Relaxed structures: P21/c NdSe2(100) on I-4 Cu2ZnSnSe4(001)

2 cells of NdSe2(100) on 2 of Cu2ZnSnSe4(001), with [010] along [110]; the film is strained by −4.0% and −4.4% in the plane and +3.5% along its normal. The learned potential PET-MAD placed the film on the substrate, for up to three pairs of terminations. DFT then relaxed up to 6 Å on each side of the interface, with the rest of the substrate held and the rest of the film rigid, and the same atoms of each slab alone.

The interface (16 Cu, 24 Nd, 80 Se, 8 Sn and 8 Zn atoms), relaxed in r2SCAN+rVV10:
136
Lattice="5.6784 5.6784 0 -5.6784 5.6784 0 0 0 61.44" pbc="T T F"
Sn -0.952 7.682 6.75
Se 4.329 4.402 7.852
Se -2.009 4.738 7.984
Se -3.674 6.542 7.973
Se 1.361 7.194 8.004
Cu 2.204 5.086 8.59
Cu -2.693 8.419 9.183
Cu -2.834 2.927 9.374
Zn -5.531 5.641 9.363
Zn -0.181 5.693 9.351
Se -1.323 1.534 10.653
Se 1.364 4.112 10.664
Se -1.356 7.229 10.836
Se 1.363 9.806 10.842
Cu 0 2.839 12.222
Sn -2.839 5.678 12.222
Sn 2.839 5.678 12.222
Cu 0 8.518 12.222
Se 1.322 1.473 13.696
Se -1.321 4.205 13.696
Se 1.322 7.151 13.696
Se -1.321 9.884 13.696
Cu 0 0 15.055
Zn -2.839 2.839 15.055
Zn 2.839 2.839 15.055
Cu 0 5.678 15.055
Se -4.205 4.357 16.414
Se 1.473 4.357 16.414
Se -1.473 7 16.414
Se 4.205 7 16.414
Sn 0 2.839 17.887
Cu -2.839 5.678 17.887
Cu 2.839 5.678 17.887
Sn 0 8.518 17.887
Se -1.518 4.312 19.361
Se 4.161 4.312 19.361
Se -4.161 7.045 19.361
Se 1.518 7.045 19.361
Zn 0 0 20.72
Cu -2.839 2.839 20.72
Cu 2.839 2.839 20.72
Zn 0 5.678 20.72
Se -1.366 1.518 22.079
Se 1.366 4.161 22.079
Se -1.366 7.196 22.079
Se 1.366 9.839 22.079
Cu 0.038 2.805 23.544
Cu -0.108 8.632 23.54
Sn 2.901 5.616 23.564
Sn -2.857 5.705 23.572
Se 1.215 7.084 24.85
Se -1.415 4.073 24.975
Se 1.368 1.522 25.075
Se -1.271 9.95 25.151
Cu -0.005 5.676 26.332
Zn 2.559 8.232 26.444
Cu -5.476 5.721 26.582
Zn -2.797 8.497 26.558
Se -1.375 1.445 27.803
Se 1.606 4.453 27.866
Se -1.144 7.251 27.853
Se 1.332 9.748 27.889
Sn -0.96 3.984 27.966
Cu -2.922 5.827 28.224
Se -4.108 7.055 30.221
Se -1.283 9.953 30.27
Se 1.552 7.059 30.372
Se -1.257 4.222 30.548
Nd -1.23 1.363 31.218
Nd 1.68 4.298 31.22
Nd -1.311 7.109 31.167
Nd 1.457 9.834 31.199
Se 0.298 3.008 33.549
Se -2.874 5.518 33.532
Se 0.002 5.465 33.571
Se -5.321 5.79 33.571
Se 3.116 5.859 33.578
Se 2.862 8.318 33.578
Se -0.068 8.36 33.559
Se -2.523 8.626 33.575
Nd -1.336 4.197 35.905
Nd 1.503 7.036 35.905
Nd -4.067 7.138 35.909
Nd -1.228 9.978 35.909
Se -1.27 1.413 36.803
Se -4.124 4.233 36.804
Se 1.569 4.252 36.803
Se -1.284 7.072 36.804
Se -1.275 4.23 39.026
Se -4.096 7.088 39.024
Se 1.564 7.069 39.026
Se -1.256 9.928 39.024
Nd -1.203 1.446 39.924
Nd -4.152 4.181 39.921
Nd 1.636 4.285 39.924
Nd -1.313 7.02 39.921
Se 0.295 2.994 42.292
Se -2.87 5.526 42.291
Se 0.019 5.474 42.315
Se -5.339 5.779 42.316
Se 3.134 5.833 42.292
Se 2.858 8.314 42.315
Se -0.031 8.365 42.291
Se -2.5 8.618 42.316
Nd -1.324 4.185 44.685
Nd 1.515 7.024 44.685
Nd -4.055 7.126 44.689
Nd -1.215 9.966 44.689
Se -1.258 1.401 45.583
Se -4.112 4.221 45.584
Se 1.582 4.24 45.583
Se -1.272 7.06 45.584
Se -1.263 4.218 47.806
Se -4.083 7.076 47.804
Se 1.576 7.057 47.806
Se -1.244 9.915 47.804
Nd -1.191 1.434 48.704
Nd -4.14 4.169 48.701
Nd 1.649 4.273 48.704
Nd -1.301 7.008 48.701
Se 0.291 2.986 51.121
Se -2.854 5.522 51.122
Se 0.04 5.481 51.132
Se -5.347 5.769 51.133
Se 3.13 5.825 51.121
Se 2.879 8.32 51.132
Se -0.015 8.361 51.122
Se -2.508 8.608 51.133
Nd -1.317 4.194 53.533
Nd 1.522 7.033 53.533
Nd -4.059 7.131 53.535
Nd -1.22 9.97 53.535
Se -1.253 1.411 54.526
Se -4.118 4.225 54.526
Se 1.586 4.251 54.526
Se -1.278 7.064 54.526

The strained slab of P21/c NdSe2(100) alone (24 Nd and 48 Se atoms), relaxed in r2SCAN+rVV10:
72
Lattice="5.6784 5.6784 0 -5.6784 5.6784 0 0 0 38.4" pbc="T T F"
Se -1.372 1.437 7.13
Se -4.212 4.276 7.13
Se 1.438 4.305 7.13
Se -1.402 7.144 7.13
Nd -1.338 4.223 8.119
Nd 4.223 4.339 8.12
Nd -4.178 7.062 8.12
Nd 1.384 7.179 8.119
Se 0.234 2.741 10.443
Se -2.605 5.579 10.443
Se 2.74 5.912 10.444
Se -0.1 8.75 10.444
Se -2.665 2.69 10.462
Se 2.69 3.013 10.464
Se -5.505 5.528 10.462
Se -0.149 5.852 10.464
Nd -1.316 1.417 12.802
Nd -4.155 4.256 12.802
Nd 1.415 4.358 12.806
Nd -1.425 7.198 12.806
Se -1.368 4.292 13.701
Se 4.296 4.311 13.7
Se -4.207 7.131 13.701
Se 1.457 7.15 13.7
Se -1.377 1.45 15.922
Se -4.217 4.289 15.922
Se 1.443 4.308 15.921
Se -1.396 7.148 15.921
Nd -1.339 4.24 16.817
Nd 4.229 4.344 16.821
Nd -4.179 7.08 16.817
Nd 1.39 7.184 16.821
Se -2.671 2.694 19.212
Se 0.218 2.746 19.188
Se 2.687 2.999 19.213
Se -5.51 5.534 19.212
Se -2.621 5.585 19.188
Se -0.153 5.838 19.213
Se 2.731 5.893 19.189
Se -0.108 8.732 19.189
Nd -1.328 1.405 21.582
Nd -4.167 4.244 21.582
Nd 1.402 4.346 21.585
Nd -1.437 7.186 21.585
Se -1.38 4.28 22.481
Se 4.284 4.299 22.48
Se -4.219 7.119 22.481
Se 1.445 7.138 22.48
Se -1.389 1.438 24.702
Se -4.229 4.277 24.702
Se 1.431 4.296 24.701
Se -1.408 7.135 24.701
Nd -1.352 4.228 25.597
Nd 4.217 4.332 25.601
Nd -4.191 7.067 25.597
Nd 1.378 7.171 25.601
Se -2.692 2.701 28.029
Se 0.201 2.742 28.018
Se 2.695 2.989 28.03
Se -5.531 5.54 28.029
Se -2.638 5.581 28.018
Se -0.144 5.828 28.03
Se 2.735 5.884 28.018
Se -0.104 8.723 28.018
Nd -1.335 1.414 30.429
Nd -4.174 4.253 30.429
Nd 1.407 4.351 30.431
Nd -1.433 7.19 30.431
Se -1.374 4.284 31.422
Se 4.279 4.31 31.423
Se -4.213 7.123 31.422
Se 1.44 7.149 31.423

The interface (16 Cu, 24 Nd, 80 Se, 8 Sn and 8 Zn atoms), relaxed in r2SCAN+rVV10:
136
Lattice="5.6784 5.6784 0 -5.6784 5.6784 0 0 0 60.48" pbc="T T F"
Se -4.012 4.203 6.739
Se 3.999 7.167 6.738
Se 1.232 4.433 6.829
Cu 5.663 5.675 6.799
Se -1.236 6.936 6.83
Zn 2.839 2.849 6.915
Cu 2.979 5.527 8.2
Cu -2.974 5.829 8.2
Sn -0.254 2.88 8.316
Sn 0.254 8.48 8.318
Se 1.417 1.478 9.757
Se -1.632 4.43 9.816
Se 1.633 6.929 9.815
Se -1.416 9.882 9.76
Zn 0 0 11.133
Cu -2.839 2.839 11.133
Cu 2.839 2.839 11.133
Zn 0 5.678 11.133
Se -1.366 1.518 12.491
Se 1.366 4.161 12.491
Se -1.366 7.196 12.491
Se 1.366 9.839 12.491
Cu 0 2.839 13.965
Sn -2.839 5.678 13.965
Sn 2.839 5.678 13.965
Cu 0 8.518 13.965
Se 1.322 1.473 15.439
Se -1.321 4.205 15.439
Se 1.322 7.151 15.439
Se -1.321 9.884 15.439
Cu 0 0 16.798
Zn -2.839 2.839 16.798
Zn 2.839 2.839 16.798
Cu 0 5.678 16.798
Se -4.205 4.357 18.157
Se 1.473 4.357 18.157
Se -1.473 7 18.157
Se 4.205 7 18.157
Sn 0 2.839 19.631
Cu -2.839 5.678 19.631
Cu 2.839 5.678 19.631
Sn 0 8.518 19.631
Se -1.518 4.312 21.104
Se 4.161 4.312 21.104
Se -4.161 7.045 21.104
Se 1.518 7.045 21.104
Cu -2.838 8.515 22.441
Cu -2.837 2.837 22.477
Zn -5.677 5.677 22.457
Zn 0.001 5.677 22.494
Se -1.367 1.489 23.83
Se 1.402 4.146 23.826
Se -1.384 7.224 23.824
Se 1.386 9.88 23.832
Cu 0.123 2.712 25.254
Sn 2.973 5.538 25.343
Sn -2.95 5.832 25.341
Cu -0.097 8.666 25.255
Se -1.268 4.24 26.545
Se 1.295 7.136 26.543
Se 1.268 1.457 26.913
Se -1.4 9.755 26.913
Zn -2.823 2.844 27.654
Cu 0.008 5.693 27.906
Se -1.486 1.505 29.342
Se -4.139 4.167 29.35
Se 1.362 4.346 29.385
Se -1.353 7.055 29.378
Nd 4.247 4.296 29.949
Nd -4.204 7.093 29.945
Nd -1.368 4.243 30.526
Nd 1.372 7.106 30.532
Se 2.737 3.07 32.521
Se -5.446 5.57 32.5
Se -0.109 8.821 32.547
Se 0.31 2.728 32.551
Se 2.901 5.623 32.612
Se -2.913 5.726 32.604
Se -0.233 5.85 32.728
Se 3.015 8.285 32.715
Nd -1.338 1.399 34.966
Nd -4.178 4.238 34.966
Nd 1.392 4.34 34.97
Nd -1.447 7.179 34.97
Se -1.39 4.274 35.866
Se 4.274 4.293 35.864
Se -4.23 7.113 35.866
Se 1.434 7.132 35.864
Se -1.4 1.432 38.087
Se -4.239 4.271 38.087
Se 1.421 4.29 38.085
Se -1.418 7.129 38.085
Nd -1.362 4.222 38.982
Nd 4.207 4.326 38.985
Nd -4.201 7.061 38.982
Nd 1.367 7.165 38.985
Se 0.195 2.728 41.352
Se 2.664 2.98 41.378
Se -2.644 5.567 41.352
Se -0.175 5.819 41.378
Se 2.709 5.874 41.354
Se 2.985 8.354 41.376
Se -0.131 8.713 41.354
Se 0.146 11.194 41.376
Nd -1.35 1.386 43.746
Nd -4.19 4.226 43.746
Nd 1.38 4.328 43.75
Nd -1.459 7.167 43.75
Se -1.403 4.262 44.645
Se 4.261 4.28 44.644
Se -4.242 7.101 44.645
Se 1.422 7.12 44.644
Se -1.412 1.419 46.867
Se -4.251 4.259 46.867
Se 1.409 4.278 46.865
Se -1.43 7.117 46.865
Nd -1.374 4.21 47.762
Nd 4.194 4.314 47.765
Nd -4.213 7.049 47.762
Nd 1.355 7.153 47.765
Se 0.179 2.723 50.183
Se 2.673 2.971 50.195
Se -2.66 5.562 50.183
Se -0.167 5.81 50.195
Se 2.713 5.866 50.183
Se 2.964 8.361 50.193
Se -0.126 8.705 50.183
Se 0.125 11.2 50.193
Nd -1.357 1.395 52.594
Nd -4.197 4.235 52.594
Nd 1.384 4.332 52.596
Nd -1.455 7.171 52.596
Se -1.396 4.265 53.587
Se 4.257 4.291 53.587
Se -4.236 7.104 53.587
Se 1.417 7.131 53.587
